Relaxed structures from a DFT study of an adlayer of Al(CH3) on Al/Rh-terminated RhAl(110)

They can include metastable forms and reference structures, such as a clean host or a free molecule. Learned potentials proposed many of the starting structures, and made any amorphous part.

A slab (Al40C8H24Rh32), relaxed in rev-vdW-DF2 with the first 32 atoms held:
104
Lattice="10.3569 0 0 -3.4523 9.7646 0 0 0 25" pbc="T T F"
Rh 0.863 1.221 6
Al 3.452 1.221 6
Rh 6.042 1.221 6
Al 8.631 1.221 6
Al 0 3.662 6
Rh 2.589 3.662 6
Al 5.178 3.662 6
Rh 7.768 3.662 6
Rh -0.863 6.103 6
Al 1.726 6.103 6
Rh 4.315 6.103 6
Al 6.905 6.103 6
Al -1.726 8.544 6
Rh 0.863 8.544 6
Al 3.452 8.544 6
Rh 6.042 8.544 6
Al 0 0 8.114
Rh 2.589 0 8.114
Al 5.178 0 8.114
Rh 7.768 0 8.114
Rh -0.863 2.441 8.114
Al 1.726 2.441 8.114
Rh 4.315 2.441 8.114
Al 6.905 2.441 8.114
Al -1.726 4.882 8.114
Rh 0.863 4.882 8.114
Al 3.452 4.882 8.114
Rh 6.042 4.882 8.114
Rh -2.589 7.324 8.114
Al 0 7.324 8.114
Rh 2.589 7.324 8.114
Al 5.179 7.324 8.114
Rh 0.857 1.218 10.242
Al 3.451 1.22 10.215
Rh 6.042 1.212 10.239
Al 8.633 1.219 10.222
Al -0.002 3.663 10.222
Rh 2.589 3.67 10.239
Al 5.18 3.662 10.215
Rh 7.774 3.665 10.242
Rh -0.869 6.1 10.242
Al 1.725 6.103 10.215
Rh 4.315 6.094 10.239
Al 6.907 6.102 10.222
Al -1.728 8.545 10.222
Al 3.454 8.544 10.215
Rh 6.048 8.547 10.242
Rh 0.863 8.553 10.239
Al 0 0 12.342
Al 6.92 2.424 12.273
Al 1.711 2.459 12.273
Al -1.726 4.883 12.341
Al -0.015 7.341 12.273
Al 5.194 7.306 12.273
Rh 2.59 0.013 12.439
Al 5.178 0 12.37
Rh 4.315 2.441 12.401
Rh 0.865 4.896 12.44
Al 3.452 4.883 12.37
Rh 6.04 4.87 12.44
Rh 2.59 7.324 12.401
Rh 4.314 9.753 12.439
Rh -0.863 2.442 12.462
Rh -2.589 7.323 12.462
Al 3.26 1.39 14.341
Al 5.372 3.49 14.341
Al 1.533 6.275 14.341
Al 3.645 8.375 14.341
Al 8.575 1.237 14.383
Al 0.056 3.647 14.382
Al 6.849 6.118 14.382
Al -1.67 8.528 14.382
C 2.854 1.858 16.218
C 5.776 3.018 16.218
C 1.132 6.748 16.218
C 4.054 7.909 16.218
C 8.521 1.161 16.358
H 5.727 1.929 16.363
H 2.904 2.947 16.366
C 0.119 3.731 16.357
C 6.788 6.036 16.357
H 4.005 6.82 16.366
H 1.182 7.838 16.362
C -1.614 8.605 16.358
H 1.848 1.524 16.503
H 6.78 3.352 16.506
H 0.128 6.415 16.508
H 5.059 8.244 16.5
H 7.639 0.626 16.729
H 9.41 0.632 16.741
H -0.765 4.268 16.742
H 1.006 4.264 16.719
H 5.903 5.501 16.722
H 7.674 5.503 16.742
H -2.501 9.138 16.741
H -0.73 9.139 16.726
H 8.514 2.158 16.811
H 0.124 2.737 16.818
H 6.781 7.03 16.815
H -1.609 7.61 16.813
H 3.562 1.403 16.927
H 5.066 3.47 16.927
H 1.843 6.297 16.926
H 3.347 8.364 16.928

A slab (Al41C9H27Rh32), relaxed in rev-vdW-DF2 with the first 32 atoms held:
109
Lattice="10.3569 0 0 -3.4523 9.7646 0 0 0 25" pbc="T T F"
Rh 0.863 1.221 6
Al 3.452 1.221 6
Rh 6.042 1.221 6
Al 8.631 1.221 6
Al 0 3.662 6
Rh 2.589 3.662 6
Al 5.178 3.662 6
Rh 7.768 3.662 6
Rh -0.863 6.103 6
Al 1.726 6.103 6
Rh 4.315 6.103 6
Al 6.905 6.103 6
Al -1.726 8.544 6
Rh 0.863 8.544 6
Al 3.452 8.544 6
Rh 6.042 8.544 6
Al 0 0 8.114
Rh 2.589 0 8.114
Al 5.178 0 8.114
Rh 7.768 0 8.114
Rh -0.863 2.441 8.114
Al 1.726 2.441 8.114
Rh 4.315 2.441 8.114
Al 6.905 2.441 8.114
Al -1.726 4.882 8.114
Rh 0.863 4.882 8.114
Al 3.452 4.882 8.114
Rh 6.042 4.882 8.114
Rh -2.589 7.324 8.114
Al 0 7.324 8.114
Rh 2.589 7.324 8.114
Al 5.179 7.324 8.114
Al 3.447 1.228 10.246
Rh 6.039 1.217 10.239
Al 8.636 1.219 10.228
Al 0.002 3.649 10.233
Rh 2.596 3.661 10.23
Al 5.191 3.66 10.219
Rh 7.788 3.659 10.246
Rh -0.869 6.099 10.222
Al 1.723 6.108 10.205
Rh 4.317 6.101 10.227
Al 6.911 6.09 10.216
Al 3.435 8.544 10.213
Rh 6.033 8.532 10.213
Al -1.727 8.556 10.223
Rh 0.851 8.57 10.244
Rh 0.87 1.228 10.262
Al 6.927 2.453 12.278
Al 3.481 4.881 12.279
Al 0.014 7.328 12.258
Al 5.168 7.319 12.291
Al 6.834 9.661 12.266
Al 5.125 0.005 12.374
Rh 4.373 2.45 12.438
Al 1.81 2.56 12.377
Al -1.704 4.847 12.364
Rh 0.839 4.907 12.379
Rh 6.062 4.901 12.444
Rh -2.565 7.292 12.395
Rh 2.58 7.316 12.414
Rh 4.261 9.739 12.409
Rh 2.49 0.04 12.516
Rh -0.81 2.335 12.508
Al 1.845 5.998 14.322
Al 8.338 1.301 14.373
Al 0.106 3.728 14.436
Al 5.252 3.666 14.399
Al 6.811 6.217 14.363
Al -1.478 8.298 14.368
Al 3.475 8.486 14.367
Al 0.845 1.213 14.456
Al 3.449 1.399 14.467
H -0.478 6.507 15.857
C -0.556 7.598 15.969
H 0.46 8.017 16.037
C 0.214 0.228 16.106
H 6.184 9.42 16.061
C 7.669 1.723 16.17
C 2.353 5.475 16.157
H 6.682 1.273 16.328
H 7.574 2.803 16.295
C -0.526 4.054 16.302
H 2.18 4.404 16.34
H 8.789 4.409 16.285
H 3.424 5.666 16.273
C 6.678 6.533 16.314
C 3.54 8.414 16.348
C 3.583 1.022 16.425
C 5.272 3.681 16.38
H -2.47 9.325 16.518
H 6.889 7.57 16.592
H 2.89 0.236 16.741
H 4.592 0.704 16.733
H 5.676 6.29 16.691
H 3.838 7.426 16.709
H 5.31 2.668 16.781
H 4.371 4.151 16.789
H 6.136 4.216 16.784
H 0.065 4.798 16.844
H 2.539 8.616 16.768
H 4.226 9.14 16.793
H 0.092 1.028 16.854
H -0.514 3.132 16.899
H 7.396 5.904 16.863
H 1.83 6.051 16.933
H -1.043 7.769 16.941
H 8.327 1.365 16.973
H 3.328 1.927 16.994

A slab (Al41C9H27Rh32), relaxed in rev-vdW-DF2 with the first 32 atoms held:
109
Lattice="10.3569 0 0 -3.4523 9.7646 0 0 0 25" pbc="T T F"
Rh 0.863 1.221 6
Al 3.452 1.221 6
Rh 6.042 1.221 6
Al 8.631 1.221 6
Al 0 3.662 6
Rh 2.589 3.662 6
Al 5.178 3.662 6
Rh 7.768 3.662 6
Rh -0.863 6.103 6
Al 1.726 6.103 6
Rh 4.315 6.103 6
Al 6.905 6.103 6
Al -1.726 8.544 6
Rh 0.863 8.544 6
Al 3.452 8.544 6
Rh 6.042 8.544 6
Al 0 0 8.114
Rh 2.589 0 8.114
Al 5.178 0 8.114
Rh 7.768 0 8.114
Rh -0.863 2.441 8.114
Al 1.726 2.441 8.114
Rh 4.315 2.441 8.114
Al 6.905 2.441 8.114
Al -1.726 4.882 8.114
Rh 0.863 4.882 8.114
Al 3.452 4.882 8.114
Rh 6.042 4.882 8.114
Rh -2.589 7.324 8.114
Al 0 7.324 8.114
Rh 2.589 7.324 8.114
Al 5.179 7.324 8.114
Al 3.445 1.224 10.238
Rh 6.04 1.216 10.233
Al 8.639 1.221 10.227
Al 0.005 3.652 10.237
Rh 2.593 3.664 10.226
Al 5.19 3.66 10.215
Rh 7.79 3.657 10.246
Rh -0.867 6.098 10.229
Al 1.722 6.109 10.211
Rh 4.318 6.104 10.231
Al 6.911 6.089 10.216
Al 3.437 8.543 10.215
Rh 6.033 8.532 10.217
Al -1.728 8.553 10.224
Rh 0.851 8.565 10.243
Rh 0.868 1.228 10.256
Al 6.915 2.454 12.277
Al 3.465 4.89 12.271
Al 0.012 7.331 12.27
Al 5.175 7.317 12.308
Al 6.839 9.669 12.273
Al 5.127 0.008 12.36
Rh 4.357 2.443 12.418
Al 1.806 2.551 12.361
Al -1.698 4.838 12.358
Rh 0.848 4.913 12.407
Rh 6.057 4.889 12.437
Rh -2.575 7.286 12.398
Rh 2.586 7.326 12.428
Rh 4.268 9.752 12.401
Rh 2.486 0.04 12.499
Rh -0.79 2.343 12.512
Al 8.345 1.316 14.364
Al 5.1 3.741 14.371
Al 1.844 6.024 14.359
Al 6.891 6.131 14.368
Al -1.524 8.323 14.359
Al 3.469 8.519 14.364
Al 0.864 1.22 14.512
Al 3.484 1.347 14.466
Al 0.103 3.732 14.462
H 0.51 7.877 15.775
C -0.553 7.635 15.926
H 6.218 9.147 15.875
C 7.475 1.907 16.026
H 7.367 2.998 15.98
H -0.659 6.543 15.976
C 0.11 0.119 16.054
H 6.474 1.464 16.111
C 3.928 0.81 16.339
C 4.774 3.927 16.314
C -0.555 4.007 16.327
H 8.771 4.384 16.321
C 2.179 5.685 16.279
C 6.861 6.325 16.343
C 3.626 8.482 16.342
H 1.177 9.73 16.349
H 2.081 4.618 16.513
H 3.789 3.529 16.584
H 4.802 4.972 16.629
H 3.185 5.994 16.568
H 4.269 7.643 16.639
H -2.536 9.355 16.587
H 5.876 6.698 16.659
H 7.604 7.031 16.724
H -0.271 0.857 16.778
H 2.656 8.313 16.833
H 4.061 9.389 16.772
H 3.026 0.488 16.879
H 4.381 1.615 16.923
H -0.562 3.062 16.889
H 5.527 3.389 16.903
H 0.047 4.716 16.901
H 7.015 5.368 16.861
H 1.473 6.237 16.912
H -0.817 8.036 16.916
H 8.019 1.686 16.955

A slab (Al41C9H27Rh32), relaxed in rev-vdW-DF2 with the first 32 atoms held:
109
Lattice="10.3569 0 0 -3.4523 9.7646 0 0 0 25" pbc="T T F"
Rh 0.863 1.221 6
Al 3.452 1.221 6
Rh 6.042 1.221 6
Al 8.631 1.221 6
Al 0 3.662 6
Rh 2.589 3.662 6
Al 5.178 3.662 6
Rh 7.768 3.662 6
Rh -0.863 6.103 6
Al 1.726 6.103 6
Rh 4.315 6.103 6
Al 6.905 6.103 6
Al -1.726 8.544 6
Rh 0.863 8.544 6
Al 3.452 8.544 6
Rh 6.042 8.544 6
Al 0 0 8.114
Rh 2.589 0 8.114
Al 5.178 0 8.114
Rh 7.768 0 8.114
Rh -0.863 2.441 8.114
Al 1.726 2.441 8.114
Rh 4.315 2.441 8.114
Al 6.905 2.441 8.114
Al -1.726 4.882 8.114
Rh 0.863 4.882 8.114
Al 3.452 4.882 8.114
Rh 6.042 4.882 8.114
Rh -2.589 7.324 8.114
Al 0 7.324 8.114
Rh 2.589 7.324 8.114
Al 5.179 7.324 8.114
Al 3.437 1.223 10.248
Rh 6.03 1.22 10.241
Al 8.632 1.221 10.225
Al -0.002 3.66 10.227
Rh 2.594 3.669 10.219
Al 5.183 3.66 10.222
Rh 7.78 3.657 10.248
Rh -0.873 6.107 10.227
Al 1.717 6.118 10.208
Rh 4.313 6.107 10.23
Al 6.904 6.089 10.218
Rh 6.032 8.533 10.216
Al -1.729 8.56 10.235
Rh 0.85 8.566 10.241
Al 3.435 8.55 10.216
Rh 0.866 1.226 10.252
Al 6.914 2.451 12.307
Al 1.788 2.571 12.329
Al 3.449 4.901 12.274
Al -0.002 7.347 12.272
Al 5.153 7.331 12.301
Al 6.818 9.678 12.276
Al 5.102 0.021 12.354
Rh 7.725 0.002 12.406
Rh 4.342 2.447 12.436
Rh 0.84 4.925 12.389
Rh 6.03 4.885 12.442
Al 8.637 4.852 12.353
Rh 2.573 7.346 12.424
Rh 7.766 7.277 12.4
Rh -0.815 2.38 12.467
Rh 2.425 0.074 12.565
Al 1.801 6.056 14.345
Al 8.496 1.23 14.415
Al 0.051 3.769 14.437
Al 5.07 3.752 14.396
Al 6.795 6.187 14.358
Al -1.496 8.266 14.367
Al 3.384 8.58 14.364
Al 0.83 1.278 14.49
Al 3.464 1.348 14.5
H 7.301 3.157 15.522
H 6.314 1.671 15.637
C 7.329 2.081 15.756
C 10.072 0.386 16.005
H 5.791 9.422 15.969
C -0.714 4.13 16.247
H 8.642 4.58 16.162
C -0.868 7.759 16.168
H 0.226 7.846 16.166
C 4.657 3.961 16.324
C 2.065 5.778 16.287
C 6.54 6.521 16.294
C 3.906 0.883 16.393
H -1.124 6.722 16.409
C 3.377 8.671 16.352
H -2.898 9.538 16.378
H 2.018 4.709 16.534
H 5.469 6.673 16.479
H 0.861 9.636 16.456
H 3.714 3.469 16.594
H 4.57 5.008 16.611
H 3.037 6.155 16.616
H 7.065 7.408 16.66
H 3.538 9.682 16.739
H 9.858 1.111 16.803
H 7.591 2.001 16.822
H -0.833 3.204 16.827
H -0.098 4.808 16.843
H 4.16 8.03 16.783
H 2.425 8.313 16.767
H 4.633 1.554 16.857
H 5.455 3.52 16.936
H 6.849 5.669 16.918
H 1.299 6.292 16.882
H 2.997 0.91 17.015
H -1.224 8.397 16.991

A slab (Al41C9H27Rh32), relaxed in rev-vdW-DF2 with the first 32 atoms held:
109
Lattice="10.3569 0 0 -3.4523 9.7646 0 0 0 25" pbc="T T F"
Rh 0.863 1.221 6
Al 3.452 1.221 6
Rh 6.042 1.221 6
Al 8.631 1.221 6
Al 0 3.662 6
Rh 2.589 3.662 6
Al 5.178 3.662 6
Rh 7.768 3.662 6
Rh -0.863 6.103 6
Al 1.726 6.103 6
Rh 4.315 6.103 6
Al 6.905 6.103 6
Al -1.726 8.544 6
Rh 0.863 8.544 6
Al 3.452 8.544 6
Rh 6.042 8.544 6
Al 0 0 8.114
Rh 2.589 0 8.114
Al 5.178 0 8.114
Rh 7.768 0 8.114
Rh -0.863 2.441 8.114
Al 1.726 2.441 8.114
Rh 4.315 2.441 8.114
Al 6.905 2.441 8.114
Al -1.726 4.882 8.114
Rh 0.863 4.882 8.114
Al 3.452 4.882 8.114
Rh 6.042 4.882 8.114
Rh -2.589 7.324 8.114
Al 0 7.324 8.114
Rh 2.589 7.324 8.114
Al 5.179 7.324 8.114
Al 3.437 1.222 10.248
Rh 6.03 1.22 10.241
Al 8.631 1.221 10.226
Al -0.002 3.66 10.227
Rh 2.594 3.669 10.219
Al 5.183 3.66 10.222
Rh 7.78 3.657 10.248
Rh -0.873 6.108 10.227
Al 1.717 6.118 10.208
Rh 4.313 6.107 10.23
Al 6.903 6.089 10.218
Rh 6.032 8.533 10.215
Al -1.729 8.56 10.236
Rh 0.85 8.565 10.24
Al 3.434 8.551 10.216
Rh 0.866 1.226 10.252
Al 6.913 2.451 12.309
Al 1.787 2.571 12.328
Al 3.449 4.901 12.274
Al -0.003 7.347 12.272
Al 5.152 7.333 12.3
Al 6.816 9.679 12.277
Al 5.1 0.021 12.353
Rh 7.724 0.002 12.407
Rh 4.341 2.447 12.438
Rh 0.84 4.925 12.39
Rh 6.029 4.885 12.442
Al 8.636 4.853 12.354
Rh 2.572 7.346 12.424
Rh 7.765 7.276 12.399
Rh -0.816 2.382 12.466
Rh 2.423 0.075 12.566
Al 1.802 6.056 14.345
Al 8.499 1.229 14.417
Al 0.049 3.77 14.437
Al 5.071 3.751 14.397
Al 6.789 6.191 14.357
Al -1.499 8.266 14.366
Al 3.375 8.586 14.365
Al 0.83 1.28 14.49
Al 3.465 1.345 14.502
H 7.304 3.167 15.507
H 6.313 1.685 15.62
C 7.327 2.092 15.746
C 10.062 0.393 16.003
H 5.766 9.444 15.975
C -0.716 4.135 16.246
H 8.641 4.586 16.162
C -0.879 7.758 16.17
H 0.217 7.829 16.167
C 4.656 3.957 16.325
C 2.068 5.779 16.287
C 6.524 6.528 16.291
C 3.899 0.889 16.399
H -1.148 6.725 16.416
C 3.355 8.682 16.352
H -2.917 9.525 16.363
H 2.023 4.71 16.534
H 5.452 6.683 16.469
H 0.81 9.626 16.475
H 3.716 3.462 16.594
H 4.567 5.003 16.615
H 3.039 6.158 16.615
H 7.048 7.415 16.659
H 3.508 9.696 16.736
H 9.867 1.119 16.806
H 4.659 1.534 16.849
H 7.578 2.017 16.815
H -0.835 3.211 16.828
H -0.1 4.815 16.841
H 4.14 8.048 16.79
H 2.403 8.32 16.761
H 5.456 3.517 16.936
H 6.828 5.676 16.918
H 1.303 6.29 16.884
H 2.996 0.965 17.025
H -1.226 8.405 16.989

A slab (Al42C10H30Rh32), relaxed in rev-vdW-DF2 with the first 32 atoms held:
114
Lattice="10.3569 0 0 -3.4523 9.7646 0 0 0 25" pbc="T T F"
Rh 0.863 1.221 6
Al 3.452 1.221 6
Rh 6.042 1.221 6
Al 8.631 1.221 6
Al 0 3.662 6
Rh 2.589 3.662 6
Al 5.178 3.662 6
Rh 7.768 3.662 6
Rh -0.863 6.103 6
Al 1.726 6.103 6
Rh 4.315 6.103 6
Al 6.905 6.103 6
Al -1.726 8.544 6
Rh 0.863 8.544 6
Al 3.452 8.544 6
Rh 6.042 8.544 6
Al 0 0 8.114
Rh 2.589 0 8.114
Al 5.178 0 8.114
Rh 7.768 0 8.114
Rh -0.863 2.441 8.114
Al 1.726 2.441 8.114
Rh 4.315 2.441 8.114
Al 6.905 2.441 8.114
Al -1.726 4.882 8.114
Rh 0.863 4.882 8.114
Al 3.452 4.882 8.114
Rh 6.042 4.882 8.114
Rh -2.589 7.324 8.114
Al 0 7.324 8.114
Rh 2.589 7.324 8.114
Al 5.179 7.324 8.114
Rh 0.852 1.212 10.207
Al 3.45 1.226 10.234
Rh 6.019 1.237 10.249
Al 8.609 1.209 10.233
Rh 7.79 3.647 10.216
Al 0.008 3.665 10.249
Rh 2.588 3.665 10.241
Al 5.185 3.667 10.229
Al 1.73 6.104 10.248
Rh 4.331 6.124 10.2
Al 6.928 6.101 10.223
Al -1.724 8.52 10.23
Rh 0.848 8.549 10.22
Rh 6.04 8.537 10.22
Al 3.442 8.552 10.228
Rh -0.835 6.089 10.253
Al 3.536 4.987 12.249
Al 1.663 2.338 12.285
Al -1.733 4.9 12.329
Rh 6.089 4.873 12.34
Al 5.203 7.337 12.318
Al 6.9 9.745 12.268
Al 1.75 9.752 12.328
Al 6.882 2.432 12.35
Rh 9.456 2.428 12.412
Rh -2.567 7.327 12.447
Al 0.023 7.282 12.369
Rh 2.566 7.35 12.376
Rh -0.854 9.743 12.393
Rh 4.307 9.749 12.441
Rh 4.227 2.499 12.504
Rh 0.981 4.754 12.59
Al 3.564 1.068 14.372
Al 8.731 1.093 14.358
Al -0.291 3.739 14.413
Al 5.438 3.688 14.435
Al -1.792 8.576 14.382
Al 2.709 3.764 14.489
Al 1.723 6.3 14.48
Al 6.49 6.343 14.476
Al 3.869 8.179 14.509
H 5.538 0.433 15.698
Al 4.135 5.736 15.686
H 0.884 8.918 15.785
C 4.476 0.236 15.869
H 6.72 2.015 16.006
H -0.259 6.627 16.127
C 9.275 0.883 16.24
H 1.467 1.997 16.203
C 2.235 2.775 16.189
C 6.067 2.888 16.154
C -0.952 3.921 16.25
C 0.821 6.49 16.255
C -1.769 8.949 16.329
H 8.521 3.297 16.395
H -1.25 4.954 16.436
C 7.034 6.329 16.425
H 5.989 9.588 16.448
H -0.158 1.422 16.466
C 3.717 8.545 16.507
H 1.927 0.227 16.55
H -2.261 6.523 16.607
H 3.121 2.398 16.717
H 5.218 2.542 16.757
H 1.854 3.608 16.802
H 6.618 3.613 16.762
H -1.006 8.341 16.831
H -2.724 8.729 16.808
H 3.57 9.597 16.77
H 4.232 0.534 16.897
H 6.785 5.386 16.923
H 0.957 5.579 16.851
H 1.194 7.326 16.856
H 8.519 1.238 16.952
H -0.221 3.641 17.019
H 6.475 7.116 16.952
H 2.886 7.991 16.957
H 4.632 8.212 17.016
C 4.032 5.491 17.659
H 4.327 4.465 17.933
H 3.003 5.647 18.02
H 4.682 6.182 18.214

A slab (Al42C10H30Rh32), relaxed in rev-vdW-DF2 with the first 32 atoms held:
114
Lattice="10.3569 0 0 -3.4523 9.7646 0 0 0 25" pbc="T T F"
Rh 0.863 1.221 6
Al 3.452 1.221 6
Rh 6.042 1.221 6
Al 8.631 1.221 6
Al 0 3.662 6
Rh 2.589 3.662 6
Al 5.178 3.662 6
Rh 7.768 3.662 6
Rh -0.863 6.103 6
Al 1.726 6.103 6
Rh 4.315 6.103 6
Al 6.905 6.103 6
Al -1.726 8.544 6
Rh 0.863 8.544 6
Al 3.452 8.544 6
Rh 6.042 8.544 6
Al 0 0 8.114
Rh 2.589 0 8.114
Al 5.178 0 8.114
Rh 7.768 0 8.114
Rh -0.863 2.441 8.114
Al 1.726 2.441 8.114
Rh 4.315 2.441 8.114
Al 6.905 2.441 8.114
Al -1.726 4.882 8.114
Rh 0.863 4.882 8.114
Al 3.452 4.882 8.114
Rh 6.042 4.882 8.114
Rh -2.589 7.324 8.114
Al 0 7.324 8.114
Rh 2.589 7.324 8.114
Al 5.179 7.324 8.114
Rh 0.853 1.211 10.206
Al 3.452 1.222 10.234
Rh 6.022 1.232 10.247
Al 8.611 1.206 10.234
Rh 7.795 3.645 10.215
Rh 2.589 3.663 10.239
Al 5.189 3.664 10.225
Rh 4.333 6.123 10.197
Al 6.934 6.1 10.222
Al -1.72 8.519 10.232
Rh 0.85 8.546 10.224
Al 3.443 8.548 10.23
Rh 6.044 8.535 10.219
Al 0.011 3.665 10.253
Rh -0.834 6.089 10.253
Al 1.731 6.101 10.253
Al 3.543 4.982 12.24
Al 1.67 2.331 12.284
Al 6.89 2.425 12.343
Al -1.725 4.895 12.335
Rh 6.094 4.871 12.331
Al 5.21 7.331 12.317
Al 6.908 9.739 12.269
Al 1.752 9.75 12.337
Rh 9.456 2.422 12.414
Rh -2.556 7.324 12.45
Al 0.032 7.273 12.374
Rh 2.57 7.345 12.384
Rh -0.85 9.744 12.4
Rh 4.311 9.738 12.439
Rh 4.243 2.491 12.49
Rh 0.999 4.734 12.609
Al 3.544 1.096 14.39
Al 8.745 1.074 14.353
Al -0.289 3.726 14.423
Al 5.462 3.672 14.425
Al -1.764 8.559 14.391
Al 2.739 3.751 14.475
Al 1.742 6.28 14.491
Al 6.505 6.33 14.47
Al 3.885 8.158 14.518
H 5.592 0.392 15.557
Al 4.163 5.71 15.688
H 0.937 8.883 15.682
C 4.541 0.198 15.794
H 6.803 1.962 15.908
C 6.162 2.838 16.098
C 9.363 0.79 16.2
H 1.572 1.899 16.2
C 2.34 2.678 16.155
H -0.222 6.522 16.169
C -0.862 3.843 16.3
C 0.865 6.446 16.281
C -1.682 8.881 16.348
H 6.089 9.486 16.347
H -0.061 1.324 16.408
C 7.072 6.281 16.412
H 8.658 3.167 16.49
H -1.203 4.854 16.53
C 3.74 8.533 16.517
H 2.039 0.147 16.596
H -2.215 6.446 16.576
H 3.228 2.334 16.702
H 5.344 2.485 16.739
H 1.948 3.523 16.746
H 6.748 3.552 16.685
H 4.373 0.459 16.847
H -0.911 8.249 16.805
H 3.586 9.586 16.774
H 6.805 5.34 16.904
H 1.06 5.552 16.888
H 1.204 7.311 16.863
H -2.623 8.661 16.854
H 8.639 1.106 16.961
H -0.072 3.59 17.019
H 6.541 7.076 16.955
H 2.912 7.976 16.967
H 4.657 8.206 17.026
C 4.085 5.452 17.661
H 4.428 4.439 17.926
H 3.054 5.562 18.035
H 4.711 6.168 18.212

A slab (Al42C10H30Rh32), relaxed in rev-vdW-DF2 with the first 32 atoms held:
114
Lattice="10.3569 0 0 -3.4523 9.7646 0 0 0 25" pbc="T T F"
Rh 0.863 1.221 6
Al 3.452 1.221 6
Rh 6.042 1.221 6
Al 8.631 1.221 6
Al 0 3.662 6
Rh 2.589 3.662 6
Al 5.178 3.662 6
Rh 7.768 3.662 6
Rh -0.863 6.103 6
Al 1.726 6.103 6
Rh 4.315 6.103 6
Al 6.905 6.103 6
Al -1.726 8.544 6
Rh 0.863 8.544 6
Al 3.452 8.544 6
Rh 6.042 8.544 6
Al 0 0 8.114
Rh 2.589 0 8.114
Al 5.178 0 8.114
Rh 7.768 0 8.114
Rh -0.863 2.441 8.114
Al 1.726 2.441 8.114
Rh 4.315 2.441 8.114
Al 6.905 2.441 8.114
Al -1.726 4.882 8.114
Rh 0.863 4.882 8.114
Al 3.452 4.882 8.114
Rh 6.042 4.882 8.114
Rh -2.589 7.324 8.114
Al 0 7.324 8.114
Rh 2.589 7.324 8.114
Al 5.179 7.324 8.114
Rh 0.858 1.207 10.206
Al 8.606 1.216 10.23
Rh 7.776 3.649 10.222
Al 0.004 3.662 10.234
Rh 2.592 3.662 10.24
Al 5.177 3.666 10.25
Rh -0.842 6.087 10.248
Al 1.728 6.112 10.228
Rh 4.329 6.125 10.199
Al 6.914 6.096 10.228
Al -1.731 8.52 10.233
Rh 6.034 8.542 10.219
Rh 0.84 8.562 10.215
Al 3.441 8.567 10.223
Al 3.452 1.23 10.25
Rh 6.018 1.243 10.253
Al 3.52 4.997 12.246
Al 5.195 0.001 12.331
Al 1.647 2.349 12.285
Al 8.61 4.901 12.331
Al -0.004 7.301 12.348
Rh 2.563 7.366 12.336
Al 5.18 7.353 12.318
Al 6.885 9.756 12.269
Rh 7.762 0.026 12.448
Rh 9.471 2.444 12.395
Al 6.854 2.451 12.371
Rh 6.072 4.87 12.379
Rh 7.751 7.311 12.44
Rh -0.865 9.724 12.413
Rh 0.942 4.823 12.498
Rh 4.147 2.513 12.596
Al 3.619 0.97 14.416
Al 8.674 1.177 14.385
Al -0.169 3.713 14.377
Al 1.656 6.362 14.432
Al -1.888 8.598 14.356
Al 5.355 3.729 14.484
Al 2.638 3.817 14.486
Al 6.412 6.378 14.512
Al 3.811 8.237 14.474
H -1.462 5.381 15.64
H 8.092 3.822 15.742
Al 4.018 5.818 15.687
C -1.293 4.319 15.838
H -0.367 7.032 15.972
H 6.294 1.966 16.142
C 0.672 6.707 16.135
H 1.348 2.073 16.202
C 1.825 3.057 16.179
C -2.303 9.059 16.226
C 3.975 0.43 16.27
C 8.993 1.339 16.336
C 5.824 2.948 16.265
H 1.344 0.347 16.444
C 3.6 8.752 16.419
H 6.995 8.864 16.411
H 0.213 9.16 16.428
H 5.044 0.485 16.478
C 6.808 6.359 16.511
H 6.87 0.053 16.592
H -0.47 1.925 16.567
H 1.184 3.771 16.712
H 0.619 5.798 16.748
H 1.167 7.473 16.739
H 9.102 0.371 16.826
H 8.155 1.857 16.82
H 2.742 2.975 16.786
H 7.851 6.569 16.772
H 4.917 2.794 16.864
H 6.501 3.571 16.86
H -0.956 4.212 16.878
H 2.796 8.198 16.914
H 3.458 1.044 17.018
H 6.562 5.392 16.961
H 6.191 7.112 17.021
H -1.732 8.471 16.956
H 4.527 8.498 16.953
C 3.811 5.647 17.659
H 2.744 5.6 17.929
H 4.287 4.724 18.026
H 4.256 6.487 18.213
